Relaxed structures from a DFT study of interstitial F at the Σ3 (112)[1-10] symmetric tilt grain boundary in L12 Al3Sc

They can include metastable forms and reference structures, such as a clean host or a free molecule. Learned potentials proposed many of the starting structures, and made any amorphous part.

A periodic cell (Al180FSc60), relaxed in r2SCAN with the first 40 atoms held:
241
Lattice="11.5587 7.0782 0 -11.5587 7.0782 0 0 0 25.6101" pbc="T T T"
Sc 0 2.244 0.125
Sc 0 9.322 0.125
Al -7.167 4.613 0.354
Al -4.392 4.613 0.354
Al 4.392 4.613 0.354
Al 7.167 4.613 0.354
Al -1.486 4.699 0.416
Al 1.485 4.699 0.416
Al -1.486 11.777 0.416
Al 1.485 11.777 0.416
Sc -2.957 2.21 0.86
Sc 2.957 2.21 0.86
Al -5.78 9.195 0.866
Al 5.779 9.195 0.866
Sc -2.957 9.288 0.86
Sc 2.957 9.288 0.86
Al -10.169 7.025 1.826
Al -1.39 7.025 1.826
Al 1.39 7.025 1.826
Al 10.169 7.025 1.826
Al -7.186 6.944 1.862
Al -4.374 6.944 1.862
Al 4.373 6.943 1.862
Al 7.185 6.943 1.862
Al -5.78 4.835 23.697
Sc -2.883 4.805 23.654
Sc 2.883 4.805 23.654
Al 5.779 4.835 23.697
Sc -2.883 11.883 23.654
Sc 2.883 11.883 23.654
Al 0 4.733 23.753
Al 0 11.811 23.753
Al -9.997 7.127 24.718
Al -1.562 7.127 24.718
Al 1.562 7.127 24.718
Al 9.997 7.127 24.718
Al -7.208 7.172 24.718
Al -4.351 7.172 24.718
Al 4.351 7.172 24.718
Al 7.208 7.172 24.718
Al -2.897 4.573 2.736
Al 2.903 4.573 2.741
Al -2.899 11.65 2.742
Al 2.901 11.652 2.738
Sc -5.779 4.562 2.772
Sc 0.005 4.616 2.774
Sc 5.78 4.562 2.775
Sc 0.001 11.695 2.776
Al -1.417 2.219 3.399
Al 1.427 2.223 3.405
Al -1.421 9.299 3.403
Al 1.424 9.301 3.405
Al -7.221 9.279 3.465
Al -4.334 9.28 3.466
Al 4.336 9.278 3.462
Al 7.225 9.279 3.462
Al -5.778 6.965 4.347
Al 0.005 6.985 4.345
Al 5.781 6.96 4.348
Al 0.002 14.062 4.346
Sc -8.674 6.968 4.353
Sc -2.879 6.968 4.35
Sc 2.888 6.968 4.353
Sc 8.677 6.966 4.351
Al -7.228 4.61 5.211
Al -4.331 4.611 5.207
Al -1.435 4.621 5.202
Al 1.452 4.623 5.216
Al 4.336 4.614 5.224
Al 7.229 4.612 5.221
Al -1.441 11.702 5.217
Al 1.445 11.701 5.215
Al -2.878 2.249 5.97
Sc 0.005 2.259 5.966
Al 2.885 2.258 5.98
Sc -5.777 9.318 5.992
Al -2.877 9.333 5.976
Sc 0.004 9.337 5.97
Al 2.885 9.332 5.985
Sc 5.779 9.311 5.979
Al -7.229 6.96 6.849
Al -4.321 6.964 6.843
Al 7.233 6.954 6.849
Al -10.118 6.97 6.862
Al -1.429 6.975 6.854
Al 1.447 6.97 6.863
Al 4.332 6.956 6.856
Al 10.123 6.97 6.859
Al -5.776 4.602 7.693
Sc -2.869 4.614 7.693
Al 0.012 4.621 7.734
Al 5.784 4.597 7.745
Al 0.004 11.7 7.739
Sc 2.891 11.69 7.743
Sc 2.9 4.614 7.758
Sc -2.887 11.687 7.75
Al 7.238 9.3 8.445
Al -1.426 2.249 8.465
Al 1.436 2.248 8.473
Al -7.23 9.301 8.463
Al -4.323 9.3 8.462
Al -1.422 9.323 8.469
Al 1.44 9.325 8.478
Al 4.341 9.31 8.47
Sc -5.783 6.956 9.328
Sc 5.786 6.956 9.333
Al -2.899 6.947 9.381
Al -8.661 6.957 9.372
Sc 0 6.98 9.397
Al 2.908 6.963 9.381
Al 8.663 6.954 9.369
Sc -0.002 14.066 9.399
Al -4.396 4.604 10.159
Al -1.506 4.692 10.331
Al -7.204 4.658 10.403
Al 1.494 4.695 10.356
Al 7.2 4.652 10.425
Al -1.477 11.777 10.35
Al 1.492 11.773 10.354
Al 4.353 4.673 10.469
Sc -2.879 2.256 10.838
Sc 2.884 2.274 10.848
Sc -2.867 9.377 10.837
Al -0.002 2.35 10.945
Al 5.808 9.342 10.902
Al -5.781 9.359 10.873
Al 0.01 9.422 10.948
Sc 2.9 9.36 10.858
Al 7.212 6.906 11.91
Al -10.006 7.029 11.915
Al -7.216 6.978 11.908
Al -1.575 7.028 11.912
Al 1.565 7.028 11.911
Al 4.361 6.992 11.921
Al 10.001 7.018 11.916
Al -4.359 7.15 11.88
F -4.703 4.809 12.558
Sc -0.018 4.827 12.891
Sc 0 11.896 12.917
Al -1.491 2.378 13.226
Al 1.484 2.382 13.225
Al 7.206 9.311 13.219
Al -1.485 9.439 13.222
Al 1.489 9.447 13.227
Al -7.17 9.525 13.165
Al -4.387 9.587 13.159
Al 4.415 9.572 13.175
Sc 2.957 4.865 13.669
Al 5.781 4.95 13.691
Sc -2.941 11.933 13.693
Sc 2.924 11.941 13.703
Sc -2.947 4.842 13.778
Al -5.871 4.913 13.945
Al -10.18 7.135 14.639
Al -1.378 7.12 14.646
Al 1.386 7.122 14.634
Al 10.162 7.132 14.643
Al 7.175 7.14 14.718
Al -7.183 7.209 14.665
Al -4.368 7.241 14.672
Al 4.367 7.215 14.67
Al -2.897 2.489 15.584
Sc -0.007 2.465 15.591
Al 2.894 2.51 15.559
Sc 0 9.539 15.591
Sc -5.784 9.604 15.591
Al -2.901 9.572 15.558
Al 2.894 9.569 15.563
Sc 5.777 9.57 15.622
Al 1.424 4.855 16.226
Al -1.422 11.932 16.236
Al 1.409 11.936 16.239
Al -1.425 4.85 16.26
Al -4.343 4.871 16.306
Al 4.333 4.875 16.288
Al 7.233 4.857 16.31
Al -7.279 4.85 16.356
Al -0.004 0.095 17.168
Sc -8.683 7.192 17.173
Al -5.778 7.195 17.161
Sc -2.882 7.188 17.181
Al 0.001 7.177 17.172
Sc 2.882 7.185 17.175
Al 5.776 7.186 17.187
Sc 8.674 7.183 17.19
Al -1.441 2.451 18.049
Al 1.44 2.456 18.036
Al -7.229 9.543 18.038
Al -4.337 9.542 18.045
Al -1.447 9.534 18.038
Al 1.441 9.534 18.041
Al 4.324 9.538 18.059
Al 7.228 9.542 18.06
Sc -5.781 4.84 18.821
Al -2.879 4.824 18.819
Sc 0 4.821 18.795
Al 2.879 4.824 18.802
Sc 5.776 4.838 18.817
Al -2.884 11.898 18.811
Sc -0.006 11.899 18.796
Al 2.872 11.905 18.817
Al -10.124 7.191 19.684
Al -7.234 7.205 19.673
Al -4.329 7.204 19.675
Al -1.439 7.193 19.685
Al 1.437 7.191 19.684
Al 4.322 7.2 19.68
Al 7.229 7.202 19.682
Al 10.118 7.19 19.69
Sc -2.895 2.469 20.585
Al -0.002 2.46 20.565
Sc 2.891 2.47 20.574
Sc -2.896 9.548 20.579
Al -0.003 9.539 20.562
Sc 2.889 9.548 20.584
Al -5.781 9.565 20.566
Al 5.776 9.566 20.574
Al -1.433 4.835 21.291
Al 1.431 4.836 21.289
Al -7.231 4.86 21.285
Al -4.331 4.859 21.286
Al 4.327 4.858 21.284
Al 7.228 4.86 21.284
Al -1.434 11.912 21.292
Al 1.427 11.914 21.292
Sc -5.78 7.209 22.145
Sc 5.778 7.207 22.149
Sc -0.001 0.097 22.219
Al -8.656 7.204 22.194
Al -2.905 7.205 22.197
Sc -0.001 7.177 22.217
Al 2.902 7.203 22.198
Al 8.654 7.203 22.197
Al -1.496 2.384 23.185
Al 1.495 2.383 23.186
Al -1.496 9.462 23.185
Al 1.493 9.461 23.187
Al -7.201 9.495 23.295
Al -4.361 9.496 23.296
Al 4.357 9.495 23.298
Al 7.198 9.495 23.299

A periodic cell (Al180FSc60), relaxed in r2SCAN with the first 40 atoms held:
241
Lattice="11.5587 7.0782 0 -11.5587 7.0782 0 0 0 25.6101" pbc="T T T"
Sc 0 2.244 0.125
Sc 0 9.322 0.125
Al -7.167 4.613 0.354
Al -4.392 4.613 0.354
Al 4.392 4.613 0.354
Al 7.167 4.613 0.354
Al -1.486 4.699 0.416
Al 1.485 4.699 0.416
Al -1.486 11.777 0.416
Al 1.485 11.777 0.416
Sc -2.957 2.21 0.86
Sc 2.957 2.21 0.86
Al -5.78 9.195 0.866
Al 5.779 9.195 0.866
Sc -2.957 9.288 0.86
Sc 2.957 9.288 0.86
Al -10.169 7.025 1.826
Al -1.39 7.025 1.826
Al 1.39 7.025 1.826
Al 10.169 7.025 1.826
Al -7.186 6.944 1.862
Al -4.374 6.944 1.862
Al 4.373 6.943 1.862
Al 7.185 6.943 1.862
Al -5.78 4.835 23.697
Sc -2.883 4.805 23.654
Sc 2.883 4.805 23.654
Al 5.779 4.835 23.697
Sc -2.883 11.883 23.654
Sc 2.883 11.883 23.654
Al 0 4.733 23.753
Al 0 11.811 23.753
Al -9.997 7.127 24.718
Al -1.562 7.127 24.718
Al 1.562 7.127 24.718
Al 9.997 7.127 24.718
Al -7.208 7.172 24.718
Al -4.351 7.172 24.718
Al 4.351 7.172 24.718
Al 7.208 7.172 24.718
Al -2.899 4.573 2.741
Al 2.903 4.572 2.741
Al -2.899 11.65 2.742
Al 2.903 11.651 2.742
Sc -5.778 4.563 2.776
Sc 0.003 4.617 2.775
Sc 5.781 4.563 2.775
Sc 0.002 11.696 2.776
Al -1.42 2.22 3.403
Al 1.425 2.222 3.405
Al -1.421 9.299 3.404
Al 1.425 9.301 3.405
Al -7.22 9.28 3.467
Al -4.333 9.282 3.469
Al 4.338 9.281 3.467
Al 7.225 9.281 3.467
Al 0.003 6.985 4.344
Al 0.003 14.062 4.346
Sc -8.673 6.968 4.354
Al -5.779 6.965 4.35
Sc -2.882 6.969 4.353
Sc 2.887 6.967 4.351
Al 5.782 6.964 4.351
Sc 8.679 6.968 4.353
Al -7.222 4.615 5.224
Al -4.33 4.614 5.219
Al -1.439 4.624 5.214
Al 1.45 4.622 5.213
Al 4.338 4.614 5.222
Al 7.231 4.613 5.223
Al -1.441 11.702 5.218
Al 1.448 11.702 5.217
Al -2.877 2.254 5.979
Sc 0.004 2.258 5.966
Al 2.886 2.256 5.983
Sc -5.776 9.319 5.995
Al -2.878 9.335 5.98
Sc 0.003 9.339 5.968
Al 2.886 9.336 5.979
Sc 5.785 9.319 5.993
Al 4.335 6.958 6.849
Al -10.115 6.971 6.864
Al -7.228 6.958 6.855
Al -4.326 6.959 6.851
Al -1.436 6.974 6.855
Al 1.446 6.972 6.856
Al 7.24 6.958 6.852
Al 10.125 6.97 6.862
Al -5.776 4.597 7.743
Sc -2.891 4.615 7.738
Al 0.006 4.621 7.724
Sc 2.904 4.615 7.746
Al 5.787 4.595 7.746
Al 0.004 11.7 7.739
Sc -2.888 11.69 7.755
Sc 2.898 11.692 7.756
Al -1.429 2.246 8.466
Al 1.439 2.251 8.473
Al -7.226 9.304 8.47
Al -4.326 9.302 8.467
Al -1.429 9.326 8.47
Al 1.437 9.329 8.466
Al 4.338 9.306 8.46
Al 7.239 9.305 8.466
Sc -5.775 6.954 9.328
Sc 5.79 6.96 9.319
Al -8.65 6.963 9.378
Al -2.902 6.961 9.365
Sc 0.001 6.985 9.382
Al 2.912 6.964 9.37
Al 8.662 6.961 9.377
Sc 0.003 14.059 9.396
Al -1.486 4.691 10.283
Al 1.516 4.704 10.33
Al -1.493 11.776 10.361
Al 1.494 11.777 10.358
Al -7.19 4.671 10.463
Al -4.353 4.666 10.451
Al 4.374 4.671 10.473
Al 7.206 4.667 10.466
Sc -2.871 2.288 10.849
Sc -2.882 9.35 10.844
Sc 2.894 9.371 10.832
Al 0.001 2.336 10.924
Sc 2.885 2.288 10.855
Al -5.772 9.325 10.888
Al 5.788 9.333 10.885
Al 0.007 9.421 10.933
Al -9.99 7.026 11.907
Al -7.199 6.983 11.911
Al -4.346 6.974 11.912
Al -1.559 7.018 11.902
Al 4.366 7.002 11.887
Al 7.215 6.991 11.903
Al 10.004 7.036 11.905
Al 1.56 7.072 11.884
Sc -0.017 4.771 12.755
Sc -0.003 11.918 12.912
Al 1.461 2.328 13.219
Al -1.476 2.374 13.231
Al -7.149 9.519 13.156
Al -4.384 9.527 13.16
Al -1.478 9.462 13.213
Al 1.49 9.506 13.199
Al 4.389 9.534 13.155
Al 7.165 9.543 13.16
Sc 2.982 4.854 13.518
Sc -2.939 4.857 13.687
Al -5.766 4.96 13.676
Al 5.793 4.968 13.657
Sc -2.958 11.946 13.659
Sc 2.97 11.958 13.659
F 1.074 5.295 14.559
Al -10.174 7.108 14.634
Al 10.166 7.117 14.632
Al -1.439 7.153 14.637
Al 1.491 7.287 14.644
Al -7.183 7.209 14.661
Al -4.371 7.206 14.672
Al 4.357 7.199 14.656
Al 7.182 7.212 14.661
Al 2.879 2.512 15.54
Al -2.903 9.581 15.547
Sc -0.025 2.416 15.62
Al -2.913 2.495 15.557
Sc 0 9.534 15.579
Sc -5.784 9.592 15.583
Al 2.903 9.61 15.557
Sc 5.773 9.587 15.584
Al -1.431 11.925 16.218
Al 1.427 11.932 16.218
Al -1.48 4.826 16.283
Al -7.22 4.879 16.278
Al -4.342 4.872 16.285
Al 4.319 4.874 16.261
Al 7.22 4.875 16.272
Al 1.516 4.783 16.422
Al 0.015 7.154 17.139
Al -0.006 0.077 17.169
Sc -8.679 7.191 17.162
Al -5.782 7.197 17.162
Sc -2.884 7.192 17.175
Sc 2.9 7.204 17.195
Al 5.78 7.19 17.157
Sc 8.671 7.185 17.163
Al -4.338 9.545 18.036
Al -1.442 9.531 18.027
Al 1.437 9.533 18.035
Al 4.335 9.549 18.04
Al 7.22 9.543 18.04
Al -7.238 9.552 18.032
Al -1.46 2.446 18.052
Al 1.434 2.435 18.062
Sc -5.786 4.843 18.809
Al -2.892 4.822 18.806
Sc -0.01 4.812 18.81
Al 2.891 4.827 18.847
Sc 5.779 4.841 18.803
Al -2.883 11.9 18.795
Sc -0.001 11.893 18.786
Al 2.879 11.903 18.794
Al -10.12 7.182 19.685
Al -7.235 7.203 19.668
Al -4.329 7.203 19.67
Al -1.44 7.192 19.68
Al 1.434 7.192 19.683
Al 4.334 7.206 19.676
Al 7.23 7.202 19.669
Al 10.115 7.185 19.683
Sc -2.899 2.468 20.582
Al -0.004 2.455 20.569
Sc 2.894 2.463 20.588
Sc -2.895 9.547 20.57
Al -0.002 9.539 20.558
Sc 2.892 9.547 20.573
Al -5.78 9.566 20.558
Al 5.777 9.569 20.565
Al -1.438 4.834 21.293
Al 1.429 4.832 21.296
Al -7.232 4.861 21.28
Al -4.334 4.86 21.282
Al 4.337 4.856 21.288
Al 7.23 4.859 21.277
Al -1.433 11.911 21.286
Al 1.43 11.912 21.287
Sc -5.78 7.209 22.143
Sc 5.781 7.209 22.145
Sc -0.002 0.095 22.218
Al -8.657 7.2 22.195
Al -2.904 7.204 22.192
Sc -0.002 7.177 22.212
Al 2.903 7.202 22.194
Al 8.654 7.201 22.193
Al -1.498 2.382 23.187
Al 1.494 2.382 23.187
Al -1.496 9.462 23.182
Al 1.493 9.461 23.183
Al -7.199 9.494 23.295
Al -4.361 9.496 23.289
Al 4.357 9.494 23.295
Al 7.197 9.495 23.296

A periodic cell (Al180FSc60), relaxed in r2SCAN with the first 40 atoms held:
241
Lattice="11.5587 7.0782 0 -11.5587 7.0782 0 0 0 25.6101" pbc="T T T"
Sc 0 2.244 0.125
Sc 0 9.322 0.125
Al -7.167 4.613 0.354
Al -4.392 4.613 0.354
Al 4.392 4.613 0.354
Al 7.167 4.613 0.354
Al -1.486 4.699 0.416
Al 1.485 4.699 0.416
Al -1.486 11.777 0.416
Al 1.485 11.777 0.416
Sc -2.957 2.21 0.86
Sc 2.957 2.21 0.86
Al -5.78 9.195 0.866
Al 5.779 9.195 0.866
Sc -2.957 9.288 0.86
Sc 2.957 9.288 0.86
Al -10.169 7.025 1.826
Al -1.39 7.025 1.826
Al 1.39 7.025 1.826
Al 10.169 7.025 1.826
Al -7.186 6.944 1.862
Al -4.374 6.944 1.862
Al 4.373 6.943 1.862
Al 7.185 6.943 1.862
Al -5.78 4.835 23.697
Sc -2.883 4.805 23.654
Sc 2.883 4.805 23.654
Al 5.779 4.835 23.697
Sc -2.883 11.883 23.654
Sc 2.883 11.883 23.654
Al 0 4.733 23.753
Al 0 11.811 23.753
Al -9.997 7.127 24.718
Al -1.562 7.127 24.718
Al 1.562 7.127 24.718
Al 9.997 7.127 24.718
Al -7.208 7.172 24.718
Al -4.351 7.172 24.718
Al 4.351 7.172 24.718
Al 7.208 7.172 24.718
Al -2.9 4.572 2.743
Al 2.902 4.571 2.742
Al -2.899 11.648 2.744
Al 2.901 11.648 2.744
Sc -5.78 4.562 2.775
Sc 0.001 4.618 2.778
Sc 5.781 4.561 2.775
Sc 0.002 11.692 2.777
Al -1.421 2.22 3.404
Al 1.422 2.221 3.405
Al -1.422 9.297 3.41
Al 1.423 9.298 3.411
Al -7.222 9.277 3.467
Al -4.334 9.278 3.469
Al 4.336 9.277 3.468
Al 7.223 9.278 3.468
Al 0.001 14.059 4.346
Sc -8.675 6.964 4.352
Al -5.779 6.96 4.352
Sc -2.882 6.965 4.357
Al 0.001 6.983 4.351
Sc 2.884 6.964 4.357
Al 5.779 6.961 4.351
Sc 8.678 6.966 4.353
Al -7.225 4.609 5.224
Al -4.333 4.609 5.219
Al -1.443 4.622 5.218
Al 1.446 4.62 5.217
Al 4.337 4.609 5.221
Al 7.23 4.609 5.222
Al -1.44 11.698 5.223
Al 1.444 11.697 5.221
Al -2.879 2.251 5.979
Sc 0.001 2.257 5.967
Al 2.882 2.253 5.979
Sc -5.777 9.313 5.992
Al -2.88 9.33 5.983
Sc 0.001 9.332 5.981
Al 2.883 9.331 5.983
Sc 5.78 9.313 5.993
Al -7.232 6.952 6.849
Al -10.121 6.964 6.859
Al -4.327 6.954 6.852
Al -1.438 6.967 6.874
Al 1.442 6.965 6.875
Al 4.331 6.953 6.852
Al 7.236 6.952 6.851
Al 10.124 6.966 6.859
Al -5.781 4.588 7.744
Sc -2.9 4.607 7.742
Al 0.002 4.63 7.735
Sc 2.905 4.607 7.742
Al 5.785 4.588 7.743
Sc -2.891 11.686 7.761
Al 0.002 11.689 7.759
Sc 2.895 11.686 7.76
Al -1.426 2.253 8.47
Al 1.431 2.255 8.471
Al -7.228 9.298 8.461
Al -4.332 9.292 8.465
Al -1.438 9.312 8.476
Al 1.442 9.313 8.478
Al 4.335 9.291 8.465
Al 7.231 9.299 8.463
Sc -5.791 6.947 9.323
Sc 5.793 6.947 9.324
Al -2.905 6.946 9.394
Al 2.909 6.946 9.395
Al -8.658 6.961 9.365
Sc 0.001 6.992 9.439
Al 8.662 6.963 9.366
Sc 0.002 14.072 9.388
Al -1.502 4.652 10.323
Al 1.507 4.652 10.325
Al -4.353 4.649 10.443
Al 4.358 4.649 10.448
Al -1.519 11.816 10.384
Al 1.526 11.816 10.387
Al -7.185 4.659 10.471
Al 7.193 4.659 10.476
Sc -2.882 2.261 10.839
Sc 2.887 2.26 10.84
Sc -2.896 9.354 10.843
Sc 2.9 9.355 10.846
Al 0.002 2.341 10.944
Al -5.789 9.327 10.885
Al 5.793 9.328 10.886
Al 0.002 9.616 10.889
F 0.002 6.921 11.795
Al -4.523 6.944 11.922
Al 4.525 6.946 11.925
Al -10.024 7.044 11.916
Al -7.262 6.98 11.91
Al 7.265 6.98 11.91
Al 10.029 7.042 11.914
Al -1.895 6.983 12.022
Al 1.898 6.985 12.024
Sc 0.002 4.857 12.905
Sc 0.002 11.919 12.94
Al -1.481 2.388 13.218
Al 1.487 2.39 13.219
Al -1.468 9.42 13.199
Al 1.471 9.42 13.2
Al -7.169 9.527 13.157
Al -4.391 9.526 13.158
Al 4.396 9.526 13.16
Al 7.174 9.526 13.158
Al -5.792 4.942 13.69
Sc -2.962 4.852 13.694
Sc 2.964 4.852 13.696
Al 5.795 4.942 13.69
Sc -2.944 11.929 13.662
Sc 2.946 11.928 13.66
Al -10.169 7.13 14.633
Al 10.173 7.13 14.632
Al -1.412 7.125 14.696
Al 1.415 7.123 14.696
Al -7.186 7.201 14.661
Al -4.37 7.203 14.678
Al 4.373 7.204 14.679
Al 7.191 7.2 14.661
Al -2.896 9.572 15.549
Al 2.897 9.571 15.549
Al -2.899 2.499 15.553
Sc 0.001 2.471 15.585
Al 2.901 2.498 15.555
Sc 0 9.528 15.585
Sc -5.779 9.586 15.584
Sc 5.783 9.585 15.585
Al -1.419 11.929 16.215
Al 1.422 11.93 16.214
Al -1.429 4.847 16.252
Al 1.432 4.848 16.253
Al -7.228 4.868 16.279
Al -4.341 4.871 16.292
Al 4.342 4.87 16.293
Al 7.229 4.87 16.278
Al 0 0.096 17.156
Sc -8.676 7.186 17.166
Al -5.783 7.191 17.165
Sc -2.889 7.188 17.184
Al 0 7.174 17.184
Sc 2.89 7.187 17.185
Al 5.785 7.191 17.165
Sc 8.677 7.187 17.165
Al -1.444 2.454 18.032
Al 1.444 2.454 18.034
Al -7.225 9.543 18.036
Al -4.332 9.545 18.037
Al -1.443 9.535 18.035
Al 1.443 9.534 18.036
Al 4.331 9.545 18.035
Al 7.224 9.542 18.038
Sc -5.783 4.84 18.81
Al -2.883 4.82 18.804
Sc 0.001 4.817 18.802
Al 2.884 4.821 18.803
Sc 5.783 4.84 18.81
Al -2.879 11.902 18.797
Sc 0.001 11.9 18.785
Al 2.88 11.902 18.795
Al -10.12 7.189 19.677
Al -7.233 7.202 19.668
Al -4.33 7.204 19.672
Al -1.441 7.192 19.687
Al 1.441 7.19 19.688
Al 4.33 7.203 19.672
Al 7.234 7.203 19.668
Al 10.12 7.19 19.677
Sc -2.894 2.469 20.574
Al 0 2.458 20.56
Sc 2.893 2.469 20.573
Sc -2.895 9.549 20.575
Al 0 9.54 20.557
Sc 2.893 9.549 20.575
Al -5.779 9.566 20.561
Al 5.779 9.566 20.561
Al -1.433 4.834 21.291
Al 1.432 4.834 21.291
Al -7.23 4.86 21.28
Al -4.33 4.859 21.28
Al 4.332 4.858 21.282
Al 7.231 4.86 21.279
Al -1.432 11.913 21.286
Al 1.431 11.914 21.286
Sc -5.78 7.208 22.144
Sc 5.781 7.208 22.144
Sc 0 0.098 22.214
Al -8.656 7.203 22.193
Al -2.904 7.205 22.194
Sc 0 7.177 22.216
Al 2.904 7.204 22.195
Al 8.656 7.203 22.192
Al -1.495 2.383 23.182
Al 1.493 2.383 23.182
Al -1.495 9.463 23.183
Al 1.493 9.462 23.183
Al -7.2 9.495 23.291
Al -4.36 9.496 23.291
Al 4.358 9.495 23.293
Al 7.198 9.496 23.292
